Relaxed point defects in PbS (Pnma)

Each is one defect in a periodic cell, named by the atoms that it adds and removes. Nearby atoms may have rearranged, and its site needn't be the most stable one. Unless it was free, the lattice is the bulk crystal's, which may come from another functional.

P in place of one S atom (PPb24S23, charge -1), relaxed in r2SCAN+rVV10:
48
Lattice="0 -4.202 -8.4726 0 -8.404 8.4726 -11.772 0 -4.2363" pbc="T T T"
S -10.141 -5.213 -10.269
Pb -7.417 -5.145 -10.026
S -7.583 -7.258 -8.116
S -7.58 -3.089 -8.127
Pb -10.27 -7.323 -7.894
Pb -10.279 -3.11 -7.88
Pb -4.455 -3.203 -6.977
S -1.723 -3.213 -6.697
S -10.091 -9.384 -6.009
S -10.105 -5.197 -6.027
Pb -7.334 -9.448 -5.665
Pb -7.387 -5.197 -5.742
Pb -1.488 -5.261 -4.823
S -4.215 -5.346 -4.602
S -7.579 -3.089 -3.868
P -7.494 -11.459 -3.803
S -7.572 -7.246 -3.848
Pb -10.191 -11.511 -3.703
Pb -10.29 -3.109 -3.653
Pb -10.279 -7.327 -3.65
Pb -4.416 -7.421 -2.726
Pb -4.412 -3.197 -2.721
S -1.687 -7.417 -2.445
S -1.681 -3.208 -2.443
S -10.121 -9.383 -1.775
S -10.103 -5.199 -1.785
Pb -7.401 -9.436 -1.521
Pb -7.38 -5.182 -1.453
Pb -1.436 -9.51 -0.588
Pb -1.463 -5.263 -0.583
Pb -1.452 -1.019 -0.567
S -4.183 -9.557 -0.391
S -4.191 -5.342 -0.38
S -4.187 -1.142 -0.372
S -7.56 -7.25 0.415
Pb -10.272 -7.312 0.613
Pb -4.407 -7.425 1.484
Pb -4.443 -3.205 1.509
S -1.675 -7.418 1.776
S -1.695 -3.213 1.781
S -10.081 -9.416 2.454
Pb -7.334 -9.32 2.813
Pb -1.465 -9.469 3.658
Pb -1.452 -5.266 3.662
S -4.192 -9.567 3.849
S -4.178 -5.332 3.853
Pb -4.456 -7.418 5.687
S -1.639 -7.416 6.005

P in place of one S atom (PPb24S23, charge +1), relaxed in r2SCAN+rVV10:
48
Lattice="0 -4.202 -8.4726 0 -8.404 8.4726 -11.772 0 -4.2363" pbc="T T T"
S -10.271 -5.21 -9.573
Pb -7.353 -5.19 -9.582
Pb -10.282 -7.36 -7.422
S -7.359 -7.355 -7.404
S -7.367 -3.204 -7.421
Pb -10.276 -3.134 -7.386
Pb -4.401 -3.149 -7.382
S -10.292 -9.415 -5.351
S -10.287 -5.264 -5.302
Pb -7.341 -5.246 -5.306
S -4.404 -5.229 -5.303
Pb -1.458 -5.235 -5.298
S -10.3 -1.062 -5.282
Pb -7.355 -9.515 -5.242
P -7.352 -11.555 -3.17
Pb -10.302 -7.357 -3.208
S -7.353 -7.367 -3.151
Pb -4.41 -7.356 -3.157
S -1.468 -7.336 -3.177
S -1.473 -3.161 -3.169
Pb -10.304 -3.137 -3.194
S -7.363 -3.132 -3.189
Pb -10.227 -11.563 -3.148
Pb -4.408 -3.136 -3.143
S -10.298 -9.466 -1.066
Pb -7.355 -9.493 -1.113
Pb -1.462 -9.463 -1.076
S -4.418 -9.441 -1.076
S -10.31 -5.272 -1.055
S -4.426 -5.241 -1.052
Pb -1.468 -5.243 -1.069
Pb -1.467 -1.028 -1.063
Pb -7.372 -5.256 -1.038
S -4.414 -1.093 -1.007
S -1.496 -11.544 1.049
Pb -4.437 -7.361 1.042
Pb -10.312 -7.345 1.034
S -1.465 -7.352 1.08
S -7.346 -7.295 1.079
S -1.474 -3.174 1.084
Pb -4.428 -3.134 1.071
Pb -7.352 -9.415 3.237
S -4.424 -9.446 3.184
Pb -1.466 -9.449 3.164
S -4.443 -5.297 3.218
Pb -1.481 -5.25 3.158
S -1.442 -7.368 5.331
Pb -4.477 -7.338 5.275

P in place of one S atom (PPb24S23, atomic moments summing to 0.7 μB), relaxed in r2SCAN+rVV10:
48
Lattice="0 -4.202 -8.4726 0 -8.404 8.4726 -11.772 0 -4.2363" pbc="T T T"
S -10.15 -5.231 -10.243
Pb -7.432 -5.159 -9.981
S -7.585 -3.096 -8.107
Pb -10.278 -7.338 -7.869
Pb -10.31 -3.106 -7.851
Pb -4.432 -3.2 -6.979
S -1.715 -3.205 -6.701
S -10.078 -9.404 -6.002
S -10.089 -5.223 -6.015
Pb -7.333 -9.42 -5.655
Pb -7.36 -5.188 -5.724
Pb -1.486 -5.26 -4.824
S -4.22 -5.337 -4.613
S -7.559 -7.281 -3.856
S -7.572 -3.069 -3.868
Pb -10.312 -3.118 -3.653
Pb -10.19 -11.53 -3.638
Pb -10.305 -7.329 -3.634
Pb -4.395 -7.409 -2.732
Pb -4.408 -3.2 -2.729
S -1.667 -7.407 -2.46
S -1.682 -3.198 -2.449
S -10.12 -9.4 -1.758
S -10.084 -5.196 -1.798
Pb -7.396 -9.415 -1.505
Pb -7.353 -5.195 -1.467
Pb -1.455 -9.506 -0.597
Pb -1.467 -5.271 -0.588
Pb -1.47 -1.02 -0.594
S -4.209 -9.545 -0.399
S -4.199 -5.333 -0.379
S -4.225 -1.115 -0.401
S -7.551 -7.261 0.381
S -7.547 -3.068 0.365
Pb -10.288 -7.32 0.611
Pb -4.418 -7.416 1.485
Pb -4.422 -3.189 1.491
S -1.682 -7.41 1.765
S -1.687 -3.194 1.77
S -10.085 -9.401 2.45
Pb -7.325 -9.369 2.799
Pb -1.479 -9.473 3.644
Pb -1.464 -5.27 3.636
S -4.195 -5.319 3.843
S -4.211 -9.546 3.854
P -7.446 -7.29 4.668
Pb -4.445 -7.398 5.686
S -1.652 -7.4 5.99

One interstitial H atom (HPb24S24, charge +1), loosely relaxed in r2SCAN+rVV10:
49
Lattice="0 -4.202 -8.4726 0 -8.404 8.4726 -11.772 0 -4.2363" pbc="T T T"
S -10.099 -5.162 -10.282
Pb -7.373 -5.212 -9.965
S -4.246 -5.324 -8.855
S -7.609 -7.239 -8.105
S -7.577 -2.994 -8.071
Pb -10.362 -7.325 -7.868
Pb -10.352 -3.125 -7.908
Pb -4.403 -3.202 -6.995
S -1.648 -3.176 -6.683
S -10.105 -9.393 -6.029
S -10.1 -5.182 -6.029
Pb -7.381 -9.266 -5.772
Pb -7.384 -5.2 -5.721
Pb -1.474 -5.287 -4.838
S -4.206 -9.517 -4.611
S -4.196 -5.31 -4.632
S -7.602 -3.057 -3.851
S -7.593 -7.245 -3.846
Pb -10.658 -11.607 -3.636
Pb -10.327 -7.358 -3.619
Pb -10.354 -3.161 -3.646
H -8.332 -10.798 -2.987
Pb -4.413 -7.368 -2.778
Pb -4.424 -3.203 -2.774
S -1.692 -7.372 -2.466
S -1.696 -3.2 -2.474
S -9.994 -9.475 -1.843
S -10.102 -5.196 -1.778
Pb -7.38 -5.153 -1.505
Pb -7.222 -9.187 -1.329
Pb -1.507 -9.416 -0.616
Pb -1.481 -5.269 -0.591
Pb -1.543 -1.125 -0.633
S -4.222 -9.511 -0.359
S -4.209 -5.324 -0.378
S -7.614 -7.182 0.434
Pb -10.354 -7.314 0.597
Pb -4.421 -7.376 1.522
Pb -4.417 -3.21 1.474
S -1.69 -7.383 1.781
S -1.695 -3.188 1.773
S -10.14 -9.396 2.449
Pb -7.458 -9.554 2.646
Pb -1.485 -5.269 3.629
Pb -1.474 -9.441 3.652
S -4.193 -9.515 3.86
S -7.529 -7.233 4.58
Pb -4.384 -7.385 5.738
S -1.673 -7.38 6.035

One interstitial H atom (HPb24S24, charge -1), relaxed in r2SCAN+rVV10:
49
Lattice="0 -4.202 -8.4726 0 -8.404 8.4726 -11.772 0 -4.2363" pbc="T T T"
S -10.084 -5.175 -10.278
Pb -7.345 -5.226 -9.928
S -7.557 -3.048 -8.149
S -7.59 -7.23 -7.958
Pb -10.312 -7.282 -7.912
Pb -10.277 -3.128 -7.83
Pb -4.372 -3.208 -7.036
S -1.64 -3.21 -6.744
S -10.253 -9.375 -6.184
S -10.047 -5.264 -5.907
Pb -7.288 -5.094 -5.736
Pb -7.516 -9.372 -5.427
Pb -1.4 -5.281 -4.874
S -4.123 -5.33 -4.656
H -8.731 -9.232 -3.834
S -7.326 -6.913 -3.762
S -7.559 -3.046 -3.801
Pb -10.172 -11.497 -3.61
Pb -10.039 -7.456 -3.647
Pb -10.278 -3.165 -3.611
Pb -4.386 -7.409 -2.78
Pb -4.393 -3.231 -2.788
S -1.637 -7.395 -2.49
S -1.661 -3.21 -2.488
S -10.084 -5.216 -1.747
S -10.17 -9.525 -1.56
Pb -7.416 -9.398 -1.489
Pb -7.354 -5.155 -1.373
Pb -1.408 -9.474 -0.654
Pb -1.404 -5.301 -0.623
Pb -1.423 -1.092 -0.624
S -4.195 -9.532 -0.415
S -4.17 -5.342 -0.4
S -4.172 -1.154 -0.393
S -7.584 -7.315 0.392
Pb -10.308 -7.355 0.578
Pb -4.418 -7.407 1.463
Pb -4.419 -3.236 1.476
S -1.662 -7.406 1.727
S -1.668 -3.217 1.764
S -10.08 -9.411 2.491
Pb -7.308 -9.466 2.747
Pb -1.456 -9.479 3.596
Pb -1.431 -5.294 3.602
S -4.204 -9.549 3.836
S -4.186 -5.345 3.841
S -7.446 -7.527 4.658
Pb -4.401 -7.424 5.703
S -1.662 -7.432 5.989

One interstitial H atom (HPb24S24, atomic moments summing to 0.4 μB), loosely relaxed in r2SCAN+rVV10:
49
Lattice="0 -4.202 -8.4726 0 -8.404 8.4726 -11.772 0 -4.2363" pbc="T T T"
S -10.053 -5.209 -10.172
Pb -7.296 -5.179 -9.914
S -7.533 -7.273 -8.06
S -7.522 -3.047 -8.058
Pb -10.273 -7.337 -7.815
Pb -10.276 -3.132 -7.819
Pb -4.39 -3.244 -7.047
S -1.654 -3.212 -6.776
S -10.094 -9.432 -5.966
S -10.059 -5.156 -5.987
Pb -7.319 -9.368 -5.665
Pb -7.273 -5.19 -5.658
Pb -1.432 -5.294 -4.941
S -4.196 -5.349 -4.667
S -7.58 -11.456 -3.796
S -7.594 -7.251 -3.83
S -7.523 -3.065 -3.813
Pb -10.345 -11.748 -3.696
Pb -10.332 -7.082 -3.68
Pb -10.277 -3.101 -3.568
H -9.138 -9.447 -2.973
Pb -4.39 -7.427 -2.84
Pb -4.404 -3.232 -2.811
S -1.649 -3.213 -2.552
S -1.658 -7.422 -2.543
S -10.016 -9.382 -1.947
S -10.067 -5.175 -1.704
Pb -7.299 -5.17 -1.435
Pb -7.046 -9.361 -1.255
Pb -1.405 -9.489 -0.691
Pb -1.474 -5.272 -0.703
Pb -1.461 -1.107 -0.702
S -4.207 -9.558 -0.415
S -4.207 -5.351 -0.43
S -4.196 -1.155 -0.43
S -7.515 -7.253 0.446
Pb -10.273 -7.271 0.68
Pb -4.365 -7.412 1.443
Pb -4.403 -3.229 1.428
S -1.633 -7.426 1.698
S -1.658 -3.224 1.688
S -10.018 -9.411 2.511
Pb -7.267 -9.363 2.848
Pb -1.442 -5.292 3.544
Pb -1.443 -9.5 3.55
S -4.144 -9.557 3.828
S -4.198 -5.36 3.796
Pb -4.38 -7.424 5.656
S -1.638 -7.423 5.93
